Relaxed surfaces of Be3Fe4Si (I4/mcm)

Miller indices refer to the conventional cell with roughly a = 5.5 Å, c = 9.8 Å. A slab's termination, or an adsorbate's site, needn't be the most stable one. Unless it was free, the lattice is the bulk crystal's, which may come from another functional.

A (001) slab (18 Be, 24 Fe and 6 Si atoms, net moment 36.1 μB), relaxed in PBEsol with the first 16 atoms held:
48
Lattice="5.4521 0 0 0 5.4521 0 0 0 27.8742" pbc="T T F"
Fe 3.608 0.882 12.141
Fe 0.882 1.844 12.141
Fe 4.57 3.608 12.141
Fe 1.844 4.57 12.141
Si 0 0 13.198
Si 2.726 2.726 13.198
Fe 1.844 0.882 14.256
Fe 4.57 1.844 14.256
Fe 0.882 3.608 14.256
Fe 3.608 4.57 14.256
Be 0 0 15.734
Be 3.454 0.728 15.734
Be 0.728 1.998 15.734
Be 2.726 2.726 15.734
Be 4.724 3.454 15.734
Be 1.998 4.724 15.734
Fe 1.915 0.812 7.135
Fe 4.641 1.915 7.135
Fe 0.812 3.538 7.135
Fe 3.538 4.641 7.135
Si 0 0 8.128
Si 2.726 2.726 8.128
Fe 3.625 0.899 9.195
Fe 0.899 1.827 9.195
Fe 4.553 3.625 9.195
Fe 1.827 4.553 9.195
Be 0 0 10.66
Be 2.003 0.723 10.667
Be 4.729 2.003 10.667
Be 2.726 2.726 10.66
Be 0.723 3.449 10.667
Be 3.449 4.729 10.667
Fe 1.846 0.88 17.216
Fe 4.572 1.846 17.216
Fe 0.88 3.606 17.216
Fe 3.606 4.572 17.216
Si 0 0 18.214
Si 2.726 2.726 18.214
Fe 3.587 0.861 19.4
Fe 0.861 1.865 19.4
Fe 4.591 3.587 19.4
Fe 1.865 4.591 19.4
Be 0 0 20.437
Be 2.726 2.726 20.437
Be 1.94 0.786 20.921
Be 4.666 1.94 20.921
Be 0.786 3.512 20.921
Be 3.512 4.666 20.921

A (213) slab (36 Be, 48 Fe and 12 Si atoms, net moment 72.8 μB), relaxed in PBEsol with the first 35 atoms held:
96
Lattice="6.3697 0 0 2.3333 11.9658 0 0 0 25.5106" pbc="T T F"
Be 1.703 5.878 10.531
Si 3.721 1.759 11.025
Fe 4.046 10.426 11.075
Be 0.536 2.627 11.255
Fe 5.73 6.372 11.324
Be 8.616 11.651 11.323
Fe 2.467 3.647 11.424
Fe 3.291 7.651 11.366
Be 8.073 9.605 11.519
Fe 4.975 3.596 11.615
Fe 1.713 0.872 11.715
Be 7.529 7.558 11.716
Fe 6.485 11.558 11.673
Be 6.906 4.617 11.783
Si 3.721 5.485 12.014
Fe 5.73 8.783 11.964
Be 5.739 1.365 12.508
Si 3.721 9.211 13.002
Fe 1.713 5.913 13.052
Be 6.906 10.079 13.233
Fe 3.397 1.858 13.301
Fe 0.958 3.138 13.343
Be 6.283 7.138 13.3
Fe 2.467 11.099 13.401
Be 5.739 5.091 13.497
Fe 4.975 11.049 13.592
Be 5.196 3.045 13.694
Fe 4.152 7.045 13.65
Fe 1.713 8.324 13.692
Be 4.573 0.103 13.761
Fe 3.397 4.27 13.941
Si 1.388 0.971 13.991
Be 5.739 8.817 14.486
Fe 5.749 1.4 15.03
Si 1.388 4.698 14.98
Si 2.46 10.632 7.093
Be 5.041 11.449 7.115
Be 4.46 8.99 7.156
Fe 6.353 7.554 7.267
Be 2.954 1.674 7.538
Fe 5.671 4.754 7.504
Fe 1.462 3.364 7.583
Be 3.38 4.543 7.588
Be 4.098 6.696 7.63
Fe 4.872 0.307 7.688
Si 5.778 2.413 7.674
Fe 2.256 8.426 7.672
Fe 0.971 0.709 7.819
Fe 6.465 9.852 7.789
Fe 1.665 5.885 8.032
Be 4.166 10.42 8.748
Fe 4.017 2.967 9.034
Si 6.077 6.263 9.127
Fe 3.267 0.222 9.307
Be 2.229 4.215 9.347
Be 2.877 7.123 9.293
Fe 4.816 8.178 9.376
Fe 8.08 10.858 9.373
Be 1.781 2.123 9.543
Fe 6.416 3.987 9.61
Fe 4.035 5.361 9.693
Fe 7.317 8.115 9.691
Be 1.151 0.12 9.789
Be 2.881 9.105 9.756
Fe 5.727 1.382 9.925
Si 6.067 10.011 10.059
Be 3.942 2.624 15.207
Be 4.576 5.593 15.252
Fe 6.499 6.594 15.326
Fe 3.381 9.347 15.299
Fe 7.351 10.665 15.38
Be 3.355 0.602 15.51
Fe 1.823 2.533 15.706
Fe 5.744 3.825 15.65
Fe 2.635 6.509 15.65
Be 4.558 7.585 15.723
Be 5.184 10.475 15.689
Si 7.751 8.431 15.917
Fe 3.405 11.764 15.993
Be 3.316 4.281 16.29
Fe 5.793 8.796 16.973
Si 5.403 0.284 17.197
Fe 4.148 2.149 17.17
Fe 0.96 4.851 17.231
Fe 5.157 6.274 17.339
Be 2.256 1.221 17.448
Fe 6.614 2.291 17.359
Be 3.307 7.94 17.384
Be 4.011 9.963 17.435
Fe 8.168 9.995 17.523
Fe 5.71 11.317 17.542
Fe 7.435 7.136 17.77
Be 2.367 3.312 17.916
Si 5.073 4.082 17.938
Be 2.96 5.699 17.879
Be 3.31 11.731 18.204

A (112) slab (24 Be, 32 Fe and 8 Si atoms, net moment 46.7 μB), relaxed in PBEsol:
64
Lattice="6.3697 0 0 0 7.7104 0 0 0 26.4156" pbc="T T F"
Be 4.118 7.559 7.366
Fe 5.62 5.851 7.596
Be 3.376 5.477 7.654
Fe 1.75 6.907 7.853
Si 5.665 3.651 8.095
Fe 1.389 4.553 8.078
Be 2.997 3.081 8.249
Si 6.185 0.156 8.419
Be 2.77 1.021 8.425
Fe 4.757 1.797 8.812
Fe 0.944 2.137 8.809
Fe 4.031 7.031 9.46
Fe 4.062 4.565 9.554
Be 2.239 5.782 9.566
Fe 0.014 5.769 9.748
Be 1.719 0.064 10.099
Be 1.831 3.823 10.205
Fe 3.245 1.961 10.436
Fe 5.759 3.236 10.623
Fe 5.728 0.638 10.754
Be 1.139 1.943 10.873
Si 3.709 0.022 11.649
Be 0.569 6.797 11.647
Si 3.771 3.841 11.712
Be 0.55 4.749 11.664
Fe 2.519 5.77 11.675
Fe 4.999 5.803 11.826
Be 6.254 1.973 12.44
Fe 1.686 0.693 12.544
Fe 1.725 3.183 12.583
Fe 4.141 1.914 12.861
Be 5.729 0.028 13.163
Be 5.75 3.883 13.252
Fe 0.969 5.769 13.555
Fe 3.384 7.038 13.833
Fe 3.423 4.548 13.871
Be 5.225 5.828 13.976
Fe 0.11 1.948 14.59
Fe 2.591 1.915 14.741
Si 1.338 7.696 14.704
Be 4.559 0.894 14.751
Be 4.541 2.942 14.768
Si 1.4 3.877 14.766
Be 3.97 5.798 15.543
Fe 5.751 4.493 15.662
Fe 5.72 7.091 15.793
Fe 1.864 5.816 15.98
Be 3.278 7.678 16.211
Be 3.391 3.919 16.317
Fe 5.096 1.914 16.668
Be 2.87 1.927 16.849
Fe 1.047 0.709 16.862
Fe 1.078 3.176 16.956
Fe 0.353 5.652 17.603
Fe 4.165 5.992 17.606
Si 5.294 4.011 17.996
Be 2.339 4.876 17.991
Be 2.112 6.936 18.167
Fe 3.721 0.698 18.337
Si 5.814 7.506 18.321
Fe 3.359 3.052 18.562
Be 1.733 1.622 18.762
Fe 5.859 1.996 18.82
Be 0.992 3.703 19.05

A (114) slab (30 Be, 40 Fe and 10 Si atoms, net moment 61.2 μB), relaxed in PBEsol with the first 32 atoms held:
80
Lattice="7.7104 0 0 3.8552 9.2282 0 0 0 24.3808" pbc="T T F"
Fe 4.535 3.585 10.271
Fe 7.03 3.585 10.271
Si 3.855 1.393 10.446
Si 7.71 1.393 10.446
Be 3.855 6.007 10.446
Be 7.71 6.007 10.446
Fe 8.391 8.429 10.621
Fe 10.885 8.429 10.621
Be 5.783 5.257 10.939
Fe 1.928 2.543 10.956
Fe 5.783 7.387 11.307
Be 2.957 4.397 11.505
Be 8.609 4.397 11.505
Fe 5.783 1.406 11.704
Be 5.783 3.537 12.071
Fe 9.638 6.251 12.054
Fe 0.68 0.364 12.389
Fe 3.175 0.364 12.389
Be 3.855 2.786 12.564
Be 7.71 2.786 12.564
Si 3.855 7.4 12.564
Si 7.71 7.4 12.564
Fe 4.535 5.208 12.739
Fe 7.03 5.208 12.739
Be 1.928 2.036 13.058
Fe 9.638 8.55 13.074
Fe 1.928 4.166 13.425
Be 4.753 1.176 13.623
Be 6.812 1.176 13.623
Fe 5.783 7.413 13.822
Be 1.928 0.316 14.189
Fe 5.783 3.03 14.172
Fe 1.928 3.955 7.241
Be 4.659 1.518 7.258
Be 6.907 1.518 7.258
Fe 5.783 7.799 7.543
Be 1.928 0.891 7.561
Fe 5.783 3.241 8.034
Si 3.959 4.619 8.215
Si 7.607 4.619 8.215
Fe 3.257 6.777 8.174
Fe 8.309 6.777 8.174
Be 0.11 0.031 8.487
Be 3.745 0.031 8.487
Fe 3.165 2.412 8.549
Fe 8.401 2.412 8.549
Be 9.638 8.524 8.473
Fe 5.783 5.757 8.89
Fe 5.783 1.31 9.191
Be 4.761 7.603 9.417
Be 6.804 7.603 9.417
Fe 1.928 4.594 9.508
Fe 1.928 0.255 9.912
Be 9.638 6.783 9.883
Si 3.861 4.175 14.604
Si 7.704 4.175 14.604
Fe 3.19 6.409 14.553
Fe 8.376 6.409 14.553
Be 3.897 8.784 14.704
Be 7.669 8.784 14.704
Fe 3.194 1.994 14.87
Fe 8.372 1.994 14.87
Fe 5.783 5.35 15.141
Be 9.638 8.094 15.118
Fe 5.783 1.02 15.703
Fe 1.928 4.234 15.86
Be 4.79 7.162 15.951
Be 6.776 7.162 15.951
Fe 5.783 9.159 16.198
Fe 4.596 3.216 16.532
Fe 6.969 3.216 16.532
Be 9.638 6.355 16.459
Be 3.781 5.35 16.567
Be 7.784 5.35 16.567
Fe 8.445 8.163 16.83
Fe 10.831 8.163 16.83
Si 3.813 1.037 16.977
Si 7.752 1.037 16.977
Fe 1.928 2.353 17.035
Be 5.783 4.972 17.247

A (111) slab (36 Be, 48 Fe and 12 Si atoms, net moment 71.9 μB), relaxed in PBEsol:
96
Lattice="7.7104 0 0 -3.8552 10.8492 0 0 0 25.0732" pbc="T T F"
Be 2.029 1.206 7.112
Si -0.038 4.037 7.245
Fe -0.793 10.203 7.747
Fe -3.059 10.273 7.72
Be 4.677 0.821 7.802
Be 6.812 0.838 7.796
Fe 5.672 3.009 7.775
Be 0.221 6.149 8.134
Fe -1.911 7.724 8.095
Be 3.774 6.114 8.235
Fe 2.006 4.314 8.277
Fe 0.675 2.163 8.543
Be -1.856 5.547 8.49
Si 0.216 8.412 8.614
Si 3.67 8.434 8.578
Fe 3.198 2.189 8.666
Fe 1.923 9.914 8.677
Be 1.934 0.457 9.144
Fe 1.955 7.223 9.312
Fe 4.452 4.082 9.388
Fe -0.656 4.043 9.491
Fe 5.779 1.643 9.637
Be 3.917 0.086 9.783
Be 7.647 0.073 9.754
Fe -1.925 9.165 9.839
Be 0.923 5.406 9.906
Be 2.95 5.429 9.946
Fe -0.687 6.829 10.242
Fe 4.564 6.872 10.269
Fe 1.919 3.622 10.593
Be 1.934 10.536 10.654
Si -0.016 2.339 10.763
Si 3.894 2.386 10.807
Be 5.756 5.122 10.777
Fe 0.664 8.74 11.003
Fe 3.2 8.741 11
Fe 1.946 1.226 11.105
Be -2.954 10.172 11.544
Fe 1.926 6.372 11.58
Be -0.9 10.165 11.55
Be -0.027 4.754 11.702
Be 3.867 4.754 11.723
Fe 5.792 3.175 11.775
Fe 4.539 0.668 12.132
Fe 7.035 0.672 12.14
Fe -1.922 8.366 12.236
Si -0.042 7.105 12.53
Si 3.897 7.113 12.543
Be 1.935 9.75 12.508
Be 1.92 4.469 12.565
Fe -1.933 5.853 12.837
Fe 0.676 2.698 12.933
Fe 3.171 2.702 12.941
Fe 1.918 0.194 13.298
Be -0.012 9.465 13.351
Be 3.882 9.465 13.371
Be -0.902 4.047 13.53
Be 4.755 4.054 13.523
Fe 1.929 7.847 13.493
Fe 5.764 2.144 13.968
Fe 0.655 5.478 14.073
Fe 3.191 5.479 14.07
Si 0.016 1.031 14.31
Si 3.816 0.983 14.266
Be -1.901 9.097 14.296
Be 1.921 3.683 14.419
Fe 1.937 10.597 14.48
Fe -0.709 7.347 14.804
Fe 4.542 7.39 14.831
Be 0.905 8.79 15.127
Fe 5.78 5.054 15.235
Be 2.932 8.813 15.167
Be 0.064 3.297 15.319
Be 3.793 3.284 15.29
Fe 1.932 1.727 15.436
Fe -3.199 10.176 15.582
Fe -0.597 10.137 15.685
Fe 1.9 6.996 15.761
Be 5.777 2.912 15.929
Fe 4.512 1.18 16.408
Fe 1.932 4.305 16.397
Fe 7.035 1.206 16.53
Si 0.186 5.785 16.496
Si 3.639 5.807 16.46
Be -2 8.672 16.583
Be 0.081 8.105 16.839
Fe 1.849 9.905 16.796
Be 3.634 8.069 16.939
Fe -1.944 6.495 16.978
Fe 2.038 0.361 17.298
Be 0.898 2.532 17.278
Be 3.034 2.548 17.271
Fe 4.648 4.016 17.327
Fe -0.796 3.946 17.353
Si 3.893 10.181 17.828
Be 5.681 2.163 17.961

A (102) slab (36 Be, 48 Fe and 12 Si atoms, net moment 75.8 μB), relaxed in PBEsol:
96
Lattice="5.4521 0 0 0 14.891 0 0 0 24.4138" pbc="T T F"
Be 3.529 0.566 6.963
Be 1.923 8.012 6.963
Fe 1.651 5.715 7.232
Fe 3.801 13.16 7.232
Si 2.71 3.673 7.307
Si 2.742 11.119 7.307
Fe 4.666 2.397 7.491
Fe 0.786 9.843 7.491
Be 0.045 0.104 7.688
Be 5.407 7.55 7.688
Fe 4.549 5.041 7.76
Be 3.403 6.88 7.849
Fe 0.903 12.486 7.76
Be 2.049 14.326 7.849
Fe 1.92 1.633 8.131
Fe 3.532 9.079 8.131
Fe 0.935 3.796 8.86
Fe 4.517 11.242 8.86
Be 0.653 5.986 8.982
Be 4.799 13.431 8.982
Fe 3.607 0.349 9.201
Fe 1.845 7.794 9.201
Be 2.714 5.471 9.387
Be 2.738 12.917 9.387
Si 0.037 1.709 9.488
Fe 3.577 3.051 9.502
Si 5.415 9.154 9.488
Fe 1.875 10.497 9.502
Fe 4.483 7.071 9.843
Fe 0.969 14.517 9.843
Be 4.702 4.864 9.92
Be 0.75 12.31 9.92
Fe 1.85 1.803 10.843
Be 2.006 3.996 10.751
Fe 3.602 9.248 10.843
Be 3.446 11.441 10.751
Fe 0.847 5.811 11.12
Fe 4.605 13.256 11.12
Be 0.032 3.444 11.317
Si 2.698 7.186 11.258
Be 5.42 10.89 11.317
Si 2.754 14.632 11.258
Fe 4.588 1.098 11.48
Fe 0.864 8.543 11.48
Be 3.471 2.938 11.728
Be 1.981 10.383 11.728
Fe 3.613 5.125 11.769
Fe 1.839 12.571 11.769
Fe 4.565 7.23 12.645
Fe 0.887 14.676 12.645
Be 0.745 1.972 12.686
Be 4.707 9.418 12.686
Fe 1.862 3.812 12.934
Fe 3.59 11.258 12.934
Be 2.758 1.466 13.097
Be 2.694 8.911 13.097
Si 0.028 5.169 13.156
Si 5.424 12.615 13.156
Fe 1.879 6.545 13.293
Fe 3.573 13.99 13.293
Fe 4.576 3.108 13.571
Fe 0.876 10.553 13.571
Be 4.732 0.914 13.663
Be 0.72 8.36 13.663
Be 1.976 0.046 14.494
Be 3.476 7.491 14.494
Fe 3.695 5.285 14.571
Fe 1.757 12.73 14.571
Fe 0.851 1.859 14.912
Si 2.763 3.202 14.926
Fe 4.601 9.304 14.912
Si 2.689 10.647 14.926
Be 0.012 6.884 15.026
Be 5.44 14.33 15.026
Fe 0.881 4.561 15.213
Fe 4.571 12.007 15.213
Be 2.073 6.37 15.431
Be 3.379 13.815 15.431
Fe 3.661 1.114 15.554
Fe 1.791 8.56 15.554
Fe 4.646 3.277 16.282
Fe 0.806 10.723 16.282
Be 4.775 5.475 16.565
Be 0.677 12.921 16.565
Be 2.771 4.806 16.726
Fe 3.629 7.315 16.654
Be 2.681 12.251 16.726
Fe 1.823 14.76 16.654
Fe 1.94 2.513 16.922
Fe 3.512 9.959 16.922
Si 5.436 1.237 17.107
Si 0.016 8.683 17.107
Fe 1.075 6.641 17.182
Fe 4.377 14.086 17.182
Be 0.803 4.344 17.45
Be 4.649 11.79 17.45

A (103) slab (24 Be, 32 Fe and 8 Si atoms, net moment 49.8 μB), relaxed in PBEsol with the first 24 atoms held:
64
Lattice="5.4521 0 0 -2.726 9.6225 0 0 0 25.3479" pbc="T T F"
Fe 1.844 1.144 10.589
Fe -0.882 6.517 10.734
Si 0 8.642 10.661
Be 1.998 3.291 10.996
Fe 4.57 0.326 11.095
Be 0 2.672 11.379
Fe 0.882 5.018 11.663
Be 3.454 2.053 11.763
Fe -1.844 8.449 12.025
Si 2.726 6.325 12.098
Fe 3.608 4.2 12.17
Be 0.728 0.974 12.432
Fe 0.882 7.632 12.532
Be 2.726 0.355 12.816
Fe 1.844 2.701 13.1
Be 1.998 9.359 13.199
Si 0 4.008 13.534
Fe -0.882 6.133 13.462
Fe 4.57 1.883 13.607
Be -0.728 8.279 13.869
Fe 1.844 5.315 13.968
Be 2.726 7.661 14.252
Fe 0.882 0.384 14.536
Be 0.728 7.042 14.636
Be 0.086 0.265 7.411
Be -0.626 8.904 7.411
Fe 4.704 2.437 7.494
Si 2.684 3.607 7.535
Fe 1.671 5.629 7.835
Be 1.895 7.93 7.908
Fe 1.921 1.435 8.001
Fe -0.877 4.878 8.21
Be 3.458 6.718 8.622
Be 0.041 7.322 8.695
Fe 3.631 0.033 8.751
Fe 0.955 3.476 9.107
Fe -1.84 8.816 9.245
Si 0.013 1.365 9.341
Fe 3.575 2.653 9.602
Be 0.692 5.593 9.617
Be 2.741 5.015 9.922
Fe 1.901 7.352 10.157
Be -0.732 4.347 10.319
Si 2.735 1.722 14.929
Fe 3.682 3.832 14.961
Fe 0.904 9.201 15.03
Be 3.468 5.993 15.314
Fe 0.829 2.979 15.473
Be -0.014 5.292 15.725
Be 2.036 4.748 15.996
Fe -0.881 7.722 16.053
Fe 4.574 1.505 16.343
Fe 1.768 6.875 16.483
Si 2.737 9.057 16.484
Fe 1.92 0.741 16.759
Be 2.675 3.04 16.922
Be -0.708 3.537 17.081
Fe 3.631 5.358 17.381
Fe 0.68 8.88 17.564
Be 0.832 2.316 17.724
Fe 1.084 4.677 17.804
Be 3.401 1.51 18.144
Si 0.027 6.673 18.061
Fe 3.297 7.533 18.152

A (105) slab (36 Be, 48 Fe and 12 Si atoms, net moment 74.5 μB), relaxed in PBEsol with the first 35 atoms held:
96
Lattice="5.4521 0 0 -2.726 14.5427 0 0 0 25.3242" pbc="T T F"
Fe -1.844 10.725 10.605
Be 0.728 0.299 10.65
Si 2.726 6.975 10.872
Fe 3.608 3.224 11.138
Be 0.728 13.651 11.093
Fe 1.844 9.072 11.22
Be 2.726 12.969 11.347
Fe 0.882 2.323 11.474
Fe -0.882 8.17 11.556
Be -0.728 12.287 11.601
Si 0 4.42 11.822
Be 1.998 11.096 12.044
Fe 4.57 0.669 12.089
Fe 0.882 6.517 12.171
Be 0 10.414 12.298
Fe -0.882 14.31 12.424
Fe 3.608 5.615 12.506
Be 3.454 9.732 12.551
Si 2.726 1.865 12.773
Be 0.728 8.541 12.994
Fe 0.882 12.657 13.039
Fe 1.844 3.962 13.121
Be 2.726 7.859 13.248
Fe -1.844 11.755 13.375
Fe 4.57 3.06 13.457
Be -0.728 7.177 13.502
Si 2.726 13.853 13.723
Be 1.998 5.986 13.945
Fe 1.844 10.102 13.99
Fe 0.882 1.407 14.072
Be 0 5.304 14.199
Fe -0.882 9.201 14.325
Fe 3.608 0.505 14.407
Be 3.454 4.622 14.452
Si 0 11.298 14.674
Si 0.026 2.661 7.185
Be 3.458 9.379 7.295
Fe 4.37 4.606 7.5
Fe -1.952 13.735 7.546
Be 1.963 7.831 7.743
Si 2.902 0.16 7.836
Fe 1.917 3.844 7.784
Be 0.034 8.886 7.844
Fe 0.635 12.431 7.856
Be -0.84 6.845 7.983
Fe 3.646 2.193 8.445
Be 0.72 5.535 8.444
Fe -0.861 10.862 8.361
Fe 1.84 9.884 8.627
Fe 1.025 1.271 8.652
Be 2.761 6.059 8.677
Si 2.688 12.007 8.892
Fe 3.599 8.308 9.203
Be 3.434 4.201 9.275
Fe 1.835 14.126 9.325
Be 0.02 3.607 9.463
Fe 0.857 7.44 9.544
Fe -0.887 13.279 9.596
Be 1.995 2.851 9.712
Si 0.002 9.538 10.005
Be 4.786 1.652 10.111
Fe -0.829 5.827 10.111
Fe 0.909 11.623 10.284
Be 2.757 0.983 10.392
Fe 1.784 4.9 10.468
Be 0.735 3.426 14.958
Fe 0.85 7.536 14.956
Be 2.755 2.769 15.121
Fe -0.882 13.396 15.055
Fe 3.619 6.66 15.258
Be 4.745 2.097 15.362
Fe 1.879 12.493 15.435
Si 2.71 8.753 15.543
Be 2.04 0.915 15.827
Fe 1.814 5.02 15.939
Be 0.029 0.175 15.957
Fe -1.88 10.876 16.026
Fe 4.516 4.122 16.272
Fe 0.877 10.015 16.396
Be 0.713 14.052 16.446
Si -0.091 6.278 16.67
Be 0.008 12.12 16.788
Fe -0.916 8.404 16.919
Fe 0.779 2.262 17.003
Be -1.941 12.884 17.023
Fe 3.761 1.562 17.076
Fe 1.849 7.407 17.18
Be 1.964 11.542 17.505
Si 2.761 3.481 17.672
Fe 3.306 5.769 17.709
Be 2.722 9.418 17.706
Fe 1.75 0.18 17.802
Be -0.789 10.421 17.82
Fe 0.798 4.63 17.997
Fe 2.112 14.273 18.094
Be 0.697 8.86 18.257
